Relaxed structures from a DFT study of atomic Cl adsorbed on Si-terminated NiSi2(111) precovered with 3.3 (EtCp) per nm²

They can include metastable forms and reference structures, such as a clean host or a free molecule. Learned potentials proposed many of the starting structures, and made any amorphous part.

A slab (C35ClH45Ni48Si96), relaxed in rev-vdW-DF2 with the first 72 atoms held:
225
Lattice="13.3188 0 0 -6.6594 11.5344 0 0 0 30" pbc="T T F"
Si 2.22 0 6
Si 8.879 0 6
Si -1.11 1.922 6
Si 5.549 1.922 6
Si 2.22 3.845 6
Si 8.879 3.845 6
Si -1.11 5.767 6
Si 5.55 5.767 6
Si -4.44 7.69 6
Si 2.22 7.69 6
Si -1.11 9.612 6
Si 5.55 9.612 6
Ni 4.44 0 6.785
Ni 11.099 0 6.785
Ni 1.11 1.922 6.785
Ni 7.769 1.922 6.785
Ni -2.22 3.845 6.785
Ni 4.44 3.845 6.785
Ni 1.11 5.767 6.785
Ni 7.769 5.767 6.785
Ni -2.22 7.69 6.785
Ni 4.44 7.69 6.785
Ni -5.549 9.612 6.785
Ni 1.11 9.612 6.785
Si 0 0 7.57
Si 6.659 0 7.57
Si 3.33 1.922 7.57
Si 9.989 1.922 7.57
Si 0 3.845 7.57
Si 6.659 3.845 7.57
Si -3.33 5.767 7.57
Si 3.33 5.767 7.57
Si 0 7.69 7.57
Si 6.659 7.69 7.57
Si -3.33 9.612 7.57
Si 3.33 9.612 7.57
Si 4.44 0 9.139
Si 11.099 0 9.139
Si 1.11 1.922 9.139
Si 7.769 1.922 9.139
Si -2.22 3.845 9.139
Si 4.44 3.845 9.139
Si 1.11 5.767 9.139
Si 7.769 5.767 9.139
Si -2.22 7.69 9.139
Si 4.44 7.69 9.139
Si -5.549 9.612 9.139
Si 1.11 9.612 9.139
Ni 0 0 9.924
Ni 6.659 0 9.924
Ni 3.33 1.922 9.924
Ni 9.989 1.922 9.924
Ni 0 3.845 9.924
Ni 6.659 3.845 9.924
Ni -3.33 5.767 9.924
Ni 3.33 5.767 9.924
Ni 0 7.69 9.924
Ni 6.659 7.69 9.924
Ni -3.33 9.612 9.924
Ni 3.33 9.612 9.924
Si 2.22 0 10.709
Si 8.879 0 10.709
Si -1.11 1.922 10.709
Si 5.549 1.922 10.709
Si 2.22 3.845 10.709
Si 8.879 3.845 10.709
Si -1.11 5.767 10.709
Si 5.55 5.767 10.709
Si -4.44 7.69 10.709
Si 2.22 7.69 10.709
Si -1.11 9.612 10.709
Si 5.55 9.612 10.709
Si -0.007 0.015 12.299
Si 6.668 0.004 12.31
Si 3.331 1.927 12.295
Si 10.007 1.909 12.281
Si 6.639 3.844 12.286
Si 0.039 3.864 12.301
Si -3.301 5.776 12.275
Si 3.317 5.77 12.284
Si -0.006 7.708 12.282
Si 6.662 7.711 12.305
Si -3.312 9.625 12.289
Si 3.328 9.613 12.291
Ni -1.098 1.944 13.024
Ni 5.532 1.933 13.04
Ni 8.893 3.83 13.005
Ni -1.099 5.788 13.044
Ni 5.518 5.773 13.032
Ni -4.398 7.699 13.028
Ni 2.198 7.691 13.03
Ni -4.447 11.53 13.033
Ni 2.274 3.846 13.097
Ni -1.114 9.618 13.065
Ni 5.533 9.633 13.068
Ni 2.248 11.521 13.052
Si 7.77 5.768 13.67
Si 4.435 0.016 13.83
Si 1.115 1.929 13.848
Si 7.752 1.903 13.764
Si -2.196 3.851 13.796
Si 1.12 5.748 13.842
Si 4.408 7.693 13.799
Si 1.101 9.619 13.846
Si 7.767 9.601 13.786
Si 11.113 0.035 13.905
Si -2.205 7.696 13.91
Si 4.472 3.828 13.989
Si 8.919 3.822 15.353
Si 5.525 5.841 15.44
Si 2.164 7.727 15.441
Si -4.493 11.492 15.418
Si -1.075 1.962 15.467
Si -1.092 5.801 15.457
Si -4.396 7.691 15.481
Si -1.151 9.648 15.522
Si 5.514 9.684 15.547
Si 2.279 11.505 15.534
Si 5.533 1.922 15.56
Si 2.34 3.812 15.57
Ni 7.75 5.79 15.877
Ni 7.782 1.85 15.988
Ni 7.743 9.564 16.039
Ni 4.368 0.037 16.086
Ni 1.138 1.914 16.122
Ni -2.205 3.886 16.056
Ni 1.125 5.759 16.101
Ni 4.373 7.747 16.055
Ni 1.077 9.624 16.112
Ni 11.137 0.093 16.204
Ni -2.23 7.696 16.231
Ni 4.696 3.941 16.36
Si 6.63 7.657 16.802
Si 0.001 3.838 16.898
Si 9.893 5.715 16.908
Si 3.302 5.82 16.916
Si 0.012 7.679 16.922
Si 6.655 0.025 16.967
Si 9.919 2.063 16.993
Si 7.049 3.829 16.953
Si 3.33 9.646 17.007
Si -3.393 9.658 16.991
Si -6.589 11.506 17.03
Si 2.955 1.362 17.473
C 4.375 3.968 18.396
C 8.239 3.913 18.55
H 5.117 0.214 18.733
C 3.513 5.186 18.748
C 9.153 5.179 18.659
C 2.299 0.115 18.812
C 3.556 2.731 18.758
C 9.26 2.741 18.76
Cl 6.303 7.098 18.845
C 6.188 0 18.904
H 5.333 4 18.933
C 3.063 9.812 18.927
H 1.985 10.085 18.898
C -3.706 10.257 18.863
C -5.878 11.347 18.891
H 8.593 6.051 19.014
H 10.595 0.347 19.215
H 8.792 1.856 19.221
H -0.576 9.26 19.156
H 4.028 5.97 19.319
H 1.071 6.408 19.298
H -2.707 10.258 19.321
H 0.217 0.596 19.429
C 2.314 3.286 19.374
C 2.272 4.639 19.362
H 4.126 2.084 19.457
H 7.603 3.942 19.461
C 10.305 3.371 19.636
C 10.232 4.72 19.571
H 2.772 7.667 19.621
C -4.688 9.444 19.625
C 7.408 10.031 19.586
C -0.287 10.22 19.583
C 3.814 10.884 19.624
H 6.683 2.056 19.741
H 0.196 4.949 19.718
H -3.523 7.671 19.73
H 2.556 0.587 19.783
H -1.246 2.186 19.786
H 1.504 2.662 19.764
C 3.225 8.634 19.818
C 6.737 0.979 19.879
C 1.148 5.479 19.892
H 6.498 9.614 20.008
H -2.411 5.413 20.079
C -4.222 8.237 20.373
C 11.267 2.562 20.451
H 8.259 7.569 20.614
H 10.746 1.663 20.817
C 0.315 10.428 20.784
C 4.3 10.4 20.795
C 3.941 8.988 20.925
C 7.195 0.323 20.986
H -0.91 4.204 21.345
C 1.281 5.827 21.381
H 8.354 2.887 21.49
H -2.629 9.284 21.464
H 0.609 9.654 21.495
H 4.888 10.961 21.524
C -1.446 3.296 21.645
H 2.194 6.401 21.58
H 0.425 6.436 21.713
C -3.486 8.624 21.668
H 6.447 7.956 21.779
H 4.097 7.075 21.858
H 1.315 4.915 21.995
C 4.298 8.129 22.105
C 7.813 0.898 22.222
H -0.732 2.65 22.178
H -3.108 7.725 22.18
H 8.858 0.538 22.284
C 7.783 2.423 22.308
H 6.75 2.802 22.255
H 11.086 3.594 22.355
H -4.165 9.15 22.355
C 5.751 8.264 22.572
H 5.997 9.301 22.848
H 3.628 8.38 22.95
H 7.307 0.464 23.103
H 8.221 2.77 23.255
H 5.937 7.631 23.452

A slab (C35ClH45Ni48Si96), relaxed in rev-vdW-DF2 with the first 72 atoms held:
225
Lattice="13.3188 0 0 -6.6594 11.5344 0 0 0 30" pbc="T T F"
Si 2.22 0 6
Si 8.879 0 6
Si -1.11 1.922 6
Si 5.549 1.922 6
Si 2.22 3.845 6
Si 8.879 3.845 6
Si -1.11 5.767 6
Si 5.55 5.767 6
Si -4.44 7.69 6
Si 2.22 7.69 6
Si -1.11 9.612 6
Si 5.55 9.612 6
Ni 4.44 0 6.785
Ni 11.099 0 6.785
Ni 1.11 1.922 6.785
Ni 7.769 1.922 6.785
Ni -2.22 3.845 6.785
Ni 4.44 3.845 6.785
Ni 1.11 5.767 6.785
Ni 7.769 5.767 6.785
Ni -2.22 7.69 6.785
Ni 4.44 7.69 6.785
Ni -5.549 9.612 6.785
Ni 1.11 9.612 6.785
Si 0 0 7.57
Si 6.659 0 7.57
Si 3.33 1.922 7.57
Si 9.989 1.922 7.57
Si 0 3.845 7.57
Si 6.659 3.845 7.57
Si -3.33 5.767 7.57
Si 3.33 5.767 7.57
Si 0 7.69 7.57
Si 6.659 7.69 7.57
Si -3.33 9.612 7.57
Si 3.33 9.612 7.57
Si 4.44 0 9.139
Si 11.099 0 9.139
Si 1.11 1.922 9.139
Si 7.769 1.922 9.139
Si -2.22 3.845 9.139
Si 4.44 3.845 9.139
Si 1.11 5.767 9.139
Si 7.769 5.767 9.139
Si -2.22 7.69 9.139
Si 4.44 7.69 9.139
Si -5.549 9.612 9.139
Si 1.11 9.612 9.139
Ni 0 0 9.924
Ni 6.659 0 9.924
Ni 3.33 1.922 9.924
Ni 9.989 1.922 9.924
Ni 0 3.845 9.924
Ni 6.659 3.845 9.924
Ni -3.33 5.767 9.924
Ni 3.33 5.767 9.924
Ni 0 7.69 9.924
Ni 6.659 7.69 9.924
Ni -3.33 9.612 9.924
Ni 3.33 9.612 9.924
Si 2.22 0 10.709
Si 8.879 0 10.709
Si -1.11 1.922 10.709
Si 5.549 1.922 10.709
Si 2.22 3.845 10.709
Si 8.879 3.845 10.709
Si -1.11 5.767 10.709
Si 5.55 5.767 10.709
Si -4.44 7.69 10.709
Si 2.22 7.69 10.709
Si -1.11 9.612 10.709
Si 5.55 9.612 10.709
Si -0.002 0.019 12.286
Si 3.317 1.933 12.286
Si 10.007 1.928 12.296
Si -0.006 3.868 12.298
Si 6.668 3.872 12.29
Si -3.317 5.784 12.29
Si 3.331 5.788 12.286
Si 0.006 7.699 12.294
Si 6.684 7.707 12.285
Si -3.334 9.597 12.299
Si 3.346 9.618 12.278
Si 0.009 11.52 12.297
Ni 2.214 0.001 13.03
Ni 5.547 1.923 13.02
Ni 2.21 3.861 13.044
Ni 8.899 3.864 13.01
Ni 5.552 5.811 13.02
Ni 2.232 7.708 13.047
Ni 5.558 9.619 13.028
Ni 2.24 11.522 13.044
Ni -1.099 1.944 13.067
Ni -1.114 5.792 13.064
Ni -4.428 7.667 13.116
Ni -1.119 9.595 13.069
Si 7.79 1.928 13.739
Si 4.443 3.872 13.745
Si 11.117 0.002 13.837
Si -2.223 3.862 13.846
Si 1.113 5.783 13.831
Si 7.765 9.609 13.828
Si -2.232 11.524 13.787
Si 1.121 1.929 13.866
Si 7.75 5.736 13.893
Si -2.22 7.685 13.924
Si 4.45 7.71 13.858
Si 1.112 9.619 13.871
Si 2.211 0 15.444
Si 5.558 1.921 15.396
Si 5.571 9.631 15.431
Si 8.924 0.008 15.509
Si -1.059 1.962 15.517
Si 8.891 3.824 15.461
Si 2.226 3.865 15.51
Si -1.108 5.787 15.496
Si 5.517 5.807 15.451
Si 8.859 7.617 15.532
Si 2.235 7.727 15.46
Si -1.131 9.599 15.501
Ni 7.827 1.92 15.966
Ni 4.435 3.884 15.972
Ni -2.222 11.528 16.046
Ni 11.152 0.023 16.099
Ni -2.198 3.889 16.113
Ni 1.114 5.798 16.096
Ni 4.431 7.753 16.141
Ni 7.764 9.579 16.094
Ni 1.184 1.916 16.155
Ni 7.681 5.654 16.186
Ni 1.084 9.664 16.169
Ni -2.21 7.673 16.282
Si 6.643 0.134 16.947
Si 3.359 5.795 16.93
Si 0.086 7.707 16.884
Si -3.383 9.664 16.894
Si -6.625 11.531 16.923
Si 3.48 1.955 16.972
Si 10.037 1.956 16.954
Si 0.066 3.857 16.973
Si 9.885 5.7 16.969
Si 6.634 7.656 16.953
Si 3.34 9.674 16.961
Si 6.491 3.537 17.067
C -2.419 7.695 18.39
C 5.869 2.4 18.615
C 6.473 0.971 18.74
C -3.32 6.501 18.745
C -3.214 8.962 18.715
C 4.331 2.139 18.768
C 3.235 5.597 18.848
H 9.185 0.94 18.901
C 9.886 1.795 18.893
H -0.936 3.006 18.89
C -0.024 3.647 18.89
H 2.635 4.663 18.899
H -1.44 7.666 18.891
Cl 3.192 9.926 19.066
H 7.483 0.992 19.162
H 3.812 2.981 19.247
H 1.554 7.087 19.217
H 1.416 1.93 19.3
H 8.493 3.574 19.292
C 8.766 7.125 19.285
C -4.487 8.483 19.318
H -2.681 9.717 19.304
H -5.583 10.31 19.272
H 5.285 4.747 19.392
H -2.881 5.749 19.418
H 11.691 0.525 19.476
H 6.179 2.921 19.544
H -0.962 5.631 19.494
C 2.523 6.708 19.535
C 5.5 0.269 19.633
C 4.303 0.901 19.606
C 1.016 2.884 19.64
C 9.351 2.984 19.622
C 4.508 5.471 19.614
C 11.062 1.381 19.713
H 7.917 6.544 19.653
C -0.282 4.826 19.754
H -0.321 9.838 19.757
H 6.829 8.943 19.92
C 7.827 9.415 19.917
H 3.404 0.565 20.131
C -0.731 10.613 20.437
C 4.507 6.365 20.645
C 3.274 7.135 20.58
C 10.101 3.205 20.741
C 11.145 2.188 20.802
C 1.256 3.515 20.82
C 0.451 4.731 20.9
H 0.119 7.544 21.027
H -1.596 10.167 20.955
H 1.255 11.364 21.004
H 6.936 4.99 21.06
H 3.017 7.941 21.269
C -5.116 9.85 21.342
H -4.12 10.317 21.372
H 9.213 5.019 21.455
H 6.197 7.396 21.462
C 0.345 10.968 21.477
H 11.897 2.123 21.589
H 1.945 3.179 21.599
H -1.376 6.779 21.613
C 5.543 6.54 21.715
H -5.843 10.58 21.728
C 9.919 4.248 21.799
C -0.317 6.965 21.856
H -2.434 4.753 21.972
C 6.391 5.297 21.965
H -5.097 8.986 22.024
C 0.452 5.663 22.074
H 0.633 10.076 22.052
H 6.627 0.192 22.18
H 5.761 4.448 22.27
H 1.5 5.893 22.338
H 5.035 6.836 22.65
H 7.134 5.476 22.755
H -0.288 7.594 22.757
H 8.455 3.152 22.992
H 0.038 5.128 22.95
C 9.43 3.644 23.124
H 10.137 2.887 23.495
H 9.325 4.418 23.898

A slab (C35ClH45Ni48Si96), relaxed in rev-vdW-DF2 with the first 72 atoms held:
225
Lattice="13.3188 0 0 -6.6594 11.5344 0 0 0 30" pbc="T T F"
Si 2.22 0 6
Si 8.879 0 6
Si -1.11 1.922 6
Si 5.549 1.922 6
Si 2.22 3.845 6
Si 8.879 3.845 6
Si -1.11 5.767 6
Si 5.55 5.767 6
Si -4.44 7.69 6
Si 2.22 7.69 6
Si -1.11 9.612 6
Si 5.55 9.612 6
Ni 4.44 0 6.785
Ni 11.099 0 6.785
Ni 1.11 1.922 6.785
Ni 7.769 1.922 6.785
Ni -2.22 3.845 6.785
Ni 4.44 3.845 6.785
Ni 1.11 5.767 6.785
Ni 7.769 5.767 6.785
Ni -2.22 7.69 6.785
Ni 4.44 7.69 6.785
Ni -5.549 9.612 6.785
Ni 1.11 9.612 6.785
Si 0 0 7.57
Si 6.659 0 7.57
Si 3.33 1.922 7.57
Si 9.989 1.922 7.57
Si 0 3.845 7.57
Si 6.659 3.845 7.57
Si -3.33 5.767 7.57
Si 3.33 5.767 7.57
Si 0 7.69 7.57
Si 6.659 7.69 7.57
Si -3.33 9.612 7.57
Si 3.33 9.612 7.57
Si 4.44 0 9.139
Si 11.099 0 9.139
Si 1.11 1.922 9.139
Si 7.769 1.922 9.139
Si -2.22 3.845 9.139
Si 4.44 3.845 9.139
Si 1.11 5.767 9.139
Si 7.769 5.767 9.139
Si -2.22 7.69 9.139
Si 4.44 7.69 9.139
Si -5.549 9.612 9.139
Si 1.11 9.612 9.139
Ni 0 0 9.924
Ni 6.659 0 9.924
Ni 3.33 1.922 9.924
Ni 9.989 1.922 9.924
Ni 0 3.845 9.924
Ni 6.659 3.845 9.924
Ni -3.33 5.767 9.924
Ni 3.33 5.767 9.924
Ni 0 7.69 9.924
Ni 6.659 7.69 9.924
Ni -3.33 9.612 9.924
Ni 3.33 9.612 9.924
Si 2.22 0 10.709
Si 8.879 0 10.709
Si -1.11 1.922 10.709
Si 5.549 1.922 10.709
Si 2.22 3.845 10.709
Si 8.879 3.845 10.709
Si -1.11 5.767 10.709
Si 5.55 5.767 10.709
Si -4.44 7.69 10.709
Si 2.22 7.69 10.709
Si -1.11 9.612 10.709
Si 5.55 9.612 10.709
Si -0.008 0.015 12.299
Si 6.667 0.005 12.31
Si 3.331 1.928 12.295
Si 10.007 1.909 12.281
Si 6.639 3.844 12.286
Si 0.039 3.864 12.301
Si -3.301 5.776 12.275
Si 3.317 5.771 12.284
Si -0.007 7.708 12.282
Si 6.662 7.711 12.305
Si -3.312 9.625 12.289
Si 3.328 9.614 12.291
Ni -1.098 1.944 13.024
Ni 5.532 1.933 13.04
Ni 8.893 3.831 13.005
Ni -1.1 5.788 13.044
Ni 5.518 5.773 13.032
Ni -4.398 7.699 13.028
Ni 2.197 7.691 13.03
Ni -4.447 11.53 13.033
Ni 2.273 3.846 13.097
Ni -1.114 9.619 13.065
Ni 5.532 9.633 13.068
Ni 2.248 11.521 13.052
Si 7.77 5.768 13.669
Si 4.435 0.016 13.829
Si 1.115 1.929 13.848
Si 7.752 1.903 13.764
Si -2.196 3.852 13.796
Si 1.119 5.749 13.842
Si 4.408 7.694 13.798
Si 1.101 9.62 13.845
Si 7.766 9.602 13.786
Si 11.112 0.035 13.905
Si -2.205 7.696 13.909
Si 4.472 3.828 13.988
Si 8.919 3.823 15.352
Si 5.524 5.842 15.439
Si 2.163 7.728 15.441
Si -4.494 11.493 15.418
Si -1.076 1.962 15.467
Si -1.093 5.802 15.457
Si -4.396 7.692 15.48
Si -1.151 9.649 15.522
Si 5.513 9.685 15.547
Si 2.278 11.506 15.534
Si 5.532 1.923 15.56
Si 2.34 3.813 15.569
Ni 7.75 5.791 15.876
Ni 7.781 1.851 15.987
Ni 7.742 9.565 16.038
Ni 4.367 0.038 16.085
Ni 1.138 1.915 16.122
Ni -2.206 3.887 16.055
Ni 1.124 5.76 16.1
Ni 4.373 7.747 16.055
Ni 1.076 9.625 16.111
Ni 11.136 0.094 16.204
Ni -2.23 7.697 16.23
Ni 4.695 3.942 16.36
Si 6.63 7.657 16.802
Si 0 3.838 16.898
Si 9.892 5.716 16.907
Si 3.301 5.821 16.915
Si 0.011 7.681 16.922
Si 6.654 0.026 16.966
Si 9.918 2.064 16.993
Si 7.048 3.83 16.952
Si 3.329 9.646 17.006
Si -3.394 9.658 16.989
Si -6.59 11.506 17.03
Si 2.955 1.363 17.472
C 4.372 3.969 18.395
C 8.238 3.915 18.548
H 5.115 0.21 18.73
C 3.51 5.187 18.748
C 9.153 5.18 18.657
C 2.3 0.115 18.811
C 3.554 2.732 18.758
C 9.258 2.742 18.759
Cl 6.303 7.097 18.844
C 6.187 0.003 18.902
H 5.33 4.002 18.932
C 3.06 9.811 18.926
H 1.982 10.083 18.896
C -3.705 10.257 18.861
C -5.878 11.347 18.891
H 8.594 6.052 19.012
H 10.59 0.346 19.217
H 8.789 1.857 19.219
H -0.564 9.264 19.166
H 4.026 5.971 19.32
H 1.065 6.408 19.291
H -2.705 10.258 19.319
H 0.218 0.595 19.43
C 2.311 3.287 19.373
C 2.269 4.641 19.36
H 4.123 2.086 19.457
H 7.602 3.945 19.459
C 10.303 3.371 19.635
C 10.232 4.721 19.57
H 2.77 7.664 19.616
C -4.686 9.444 19.623
C 7.41 10.03 19.585
C -0.28 10.228 19.589
C 3.81 10.882 19.624
H 6.671 2.067 19.727
H 0.192 4.948 19.713
H -3.521 7.671 19.724
H 2.558 0.587 19.782
H -1.251 2.181 19.788
H 1.501 2.663 19.761
C 3.223 8.632 19.815
C 6.729 0.991 19.873
C 1.143 5.48 19.887
H 6.499 9.613 20.008
H -2.412 5.413 20.078
C -4.218 8.236 20.369
C 11.263 2.561 20.452
H 8.264 7.567 20.612
H 10.739 1.664 20.819
C 0.318 10.446 20.79
C 4.296 10.396 20.795
C 3.939 8.984 20.922
C 7.189 0.343 20.983
H -0.909 4.201 21.341
C 1.272 5.831 21.375
H 8.339 2.916 21.477
H -2.623 9.282 21.457
H 0.615 9.678 21.506
H 4.883 10.957 21.525
C -1.448 3.296 21.644
H 2.183 6.409 21.575
H 0.414 6.439 21.704
C -3.479 8.622 21.663
H 6.44 7.922 21.755
H 4.083 7.07 21.857
H 1.308 4.922 21.992
C 4.296 8.123 22.1
C 7.802 0.93 22.218
H -0.736 2.648 22.178
H 6.732 2.829 22.235
H -3.1 7.723 22.173
H 8.849 0.575 22.284
C 7.765 2.454 22.295
H 11.085 3.598 22.353
H -4.157 9.148 22.352
C 5.756 8.242 22.552
H 6.018 9.277 22.821
H 3.638 8.383 22.951
H 7.297 0.498 23.101
H 8.197 2.809 23.242
H 5.942 7.612 23.434

A slab (C35ClH45Ni48Si96), relaxed in rev-vdW-DF2 with the first 72 atoms held:
225
Lattice="13.3188 0 0 -6.6594 11.5344 0 0 0 30" pbc="T T F"
Si 2.22 0 6
Si 8.879 0 6
Si -1.11 1.922 6
Si 5.549 1.922 6
Si 2.22 3.845 6
Si 8.879 3.845 6
Si -1.11 5.767 6
Si 5.55 5.767 6
Si -4.44 7.69 6
Si 2.22 7.69 6
Si -1.11 9.612 6
Si 5.55 9.612 6
Ni 4.44 0 6.785
Ni 11.099 0 6.785
Ni 1.11 1.922 6.785
Ni 7.769 1.922 6.785
Ni -2.22 3.845 6.785
Ni 4.44 3.845 6.785
Ni 1.11 5.767 6.785
Ni 7.769 5.767 6.785
Ni -2.22 7.69 6.785
Ni 4.44 7.69 6.785
Ni -5.549 9.612 6.785
Ni 1.11 9.612 6.785
Si 0 0 7.57
Si 6.659 0 7.57
Si 3.33 1.922 7.57
Si 9.989 1.922 7.57
Si 0 3.845 7.57
Si 6.659 3.845 7.57
Si -3.33 5.767 7.57
Si 3.33 5.767 7.57
Si 0 7.69 7.57
Si 6.659 7.69 7.57
Si -3.33 9.612 7.57
Si 3.33 9.612 7.57
Si 4.44 0 9.139
Si 11.099 0 9.139
Si 1.11 1.922 9.139
Si 7.769 1.922 9.139
Si -2.22 3.845 9.139
Si 4.44 3.845 9.139
Si 1.11 5.767 9.139
Si 7.769 5.767 9.139
Si -2.22 7.69 9.139
Si 4.44 7.69 9.139
Si -5.549 9.612 9.139
Si 1.11 9.612 9.139
Ni 0 0 9.924
Ni 6.659 0 9.924
Ni 3.33 1.922 9.924
Ni 9.989 1.922 9.924
Ni 0 3.845 9.924
Ni 6.659 3.845 9.924
Ni -3.33 5.767 9.924
Ni 3.33 5.767 9.924
Ni 0 7.69 9.924
Ni 6.659 7.69 9.924
Ni -3.33 9.612 9.924
Ni 3.33 9.612 9.924
Si 2.22 0 10.709
Si 8.879 0 10.709
Si -1.11 1.922 10.709
Si 5.549 1.922 10.709
Si 2.22 3.845 10.709
Si 8.879 3.845 10.709
Si -1.11 5.767 10.709
Si 5.55 5.767 10.709
Si -4.44 7.69 10.709
Si 2.22 7.69 10.709
Si -1.11 9.612 10.709
Si 5.55 9.612 10.709
Si 6.649 0.003 12.285
Si 3.342 1.946 12.296
Si 9.973 1.929 12.285
Si 0.021 3.877 12.299
Si 6.655 3.859 12.291
Si -3.332 5.795 12.304
Si 3.344 5.786 12.284
Si 0.01 7.704 12.287
Si 6.684 7.692 12.293
Si -3.325 9.618 12.284
Si 3.338 9.601 12.286
Si -6.648 11.532 12.29
Ni 2.235 0.002 13.025
Ni -1.117 1.943 13.02
Ni 5.556 1.933 13.042
Ni 8.873 3.854 13.045
Ni -1.104 5.798 13.045
Ni 5.548 5.779 13.031
Ni 5.565 9.594 13.033
Ni 2.203 11.52 13.026
Ni 2.252 3.878 13.065
Ni -4.422 7.723 13.115
Ni 2.229 7.686 13.056
Ni -1.118 9.608 13.056
Si 1.126 1.932 13.745
Si 4.433 11.52 13.721
Si 4.441 0.007 13.825
Si 7.773 1.915 13.834
Si -2.225 3.875 13.796
Si 7.76 5.779 13.841
Si 1.106 9.598 13.84
Si 4.464 3.856 13.885
Si 1.113 5.766 13.888
Si -2.21 7.693 13.899
Si 4.449 7.686 13.861
Si -5.557 9.645 13.913
Si -1.115 1.948 15.391
Si -1.121 9.617 15.443
Si 2.218 0.053 15.474
Si 5.587 1.916 15.475
Si 8.854 3.853 15.478
Si -1.122 5.761 15.469
Si 5.542 5.79 15.46
Si 2.244 7.665 15.475
Si -4.447 7.759 15.542
Si 5.544 9.589 15.476
Si 2.204 11.501 15.461
Si 2.288 3.876 15.563
Ni 4.418 11.496 15.937
Ni 1.152 1.964 15.972
Ni 4.455 0.001 16.091
Ni 7.824 1.893 16.109
Ni 11.073 3.881 16.065
Ni 7.743 5.816 16.106
Ni 4.431 7.675 16.144
Ni 1.086 9.585 16.119
Ni 4.516 3.843 16.161
Ni 1.073 5.725 16.187
Ni -2.174 7.672 16.229
Ni -5.597 9.723 16.22
Si 6.656 0.012 16.936
Si 10.109 1.893 16.908
Si 6.736 3.844 16.949
Si 0.065 7.675 16.855
Si 3.33 9.644 16.938
Si -3.357 9.694 16.927
Si 13.149 0.271 17.001
Si 3.363 1.902 16.968
Si -0.056 3.706 17.006
Si 3.343 5.768 17.043
Si 9.901 5.753 16.951
Si 6.64 7.723 16.979
C -2.178 7.619 18.327
C 12.481 1.34 18.556
C 10.936 1.584 18.671
C -2.879 8.942 18.664
C -0.249 2.771 18.775
C -3.125 6.477 18.754
H -1.208 7.536 18.849
C 3.217 1.794 18.915
H 2.781 4.439 18.889
H 2.86 8.417 18.891
C 3.203 9.475 18.875
H 10.407 0.701 19.046
Cl 7.444 3.512 18.967
C 3.125 5.488 18.965
H 1.547 0.236 19.115
H 2.622 2.701 19.13
H 0.763 2.737 19.2
H -2.233 9.69 19.151
H -2.651 5.676 19.336
H 1.178 10.451 19.287
C 2.525 0.583 19.444
H 1.104 6.439 19.386
C -4.073 8.524 19.415
H 5.384 9.111 19.424
H 12.742 0.765 19.466
H 5.301 5.098 19.537
H 7.384 5.902 19.516
C 9.081 7.181 19.469
H 5.234 2.622 19.572
C 10.883 2.735 19.615
C 2.217 10.331 19.592
C 4.493 1.838 19.683
C -1.25 3.379 19.71
C 2.13 6.3 19.717
C 4.456 9.63 19.665
C 4.362 5.588 19.785
H -4.786 9.226 19.847
H -0.509 5.349 20.105
H 9.977 3.006 20.162
C 7.959 6.532 20.209
C 3.302 0.031 20.412
C 4.53 0.798 20.566
H 7.272 7.322 20.556
C -0.891 4.475 20.662
H 0.48 8.502 20.728
C 4.22 10.456 20.728
C 2.825 10.883 20.675
H 7.026 10.489 20.765
H 7.239 1.688 20.927
C 4.101 6.359 20.874
C 2.704 6.789 20.853
H -3.6 10.689 21.013
H 9.078 4.867 21.081
H 1.126 3.78 21.186
H -1.795 4.806 21.201
H -0.593 11.038 21.287
H 9.021 0.018 21.4
C 8.415 5.684 21.402
C 5.573 0.449 21.585
C 0.175 4.035 21.678
H 4.813 6.624 21.658
H -0.035 7.069 21.65
C 0.599 7.967 21.683
C 6.548 10.269 21.732
H 11.914 0.472 21.755
C 6.627 1.526 21.825
H 6.488 9.174 21.833
C 5.164 10.903 21.802
H 7.55 5.225 21.905
C 2.065 7.614 21.928
H 6.156 2.487 22.084
H 8.959 6.297 22.136
H 2.652 8.541 22.053
H -0.168 3.151 22.238
H 0.387 4.839 22.398
H 5.057 0.213 22.534
H 0.215 8.62 22.48
H -6.113 10.653 22.524
H 7.296 1.242 22.65
H 4.705 10.697 22.787
H 2.163 7.073 22.888
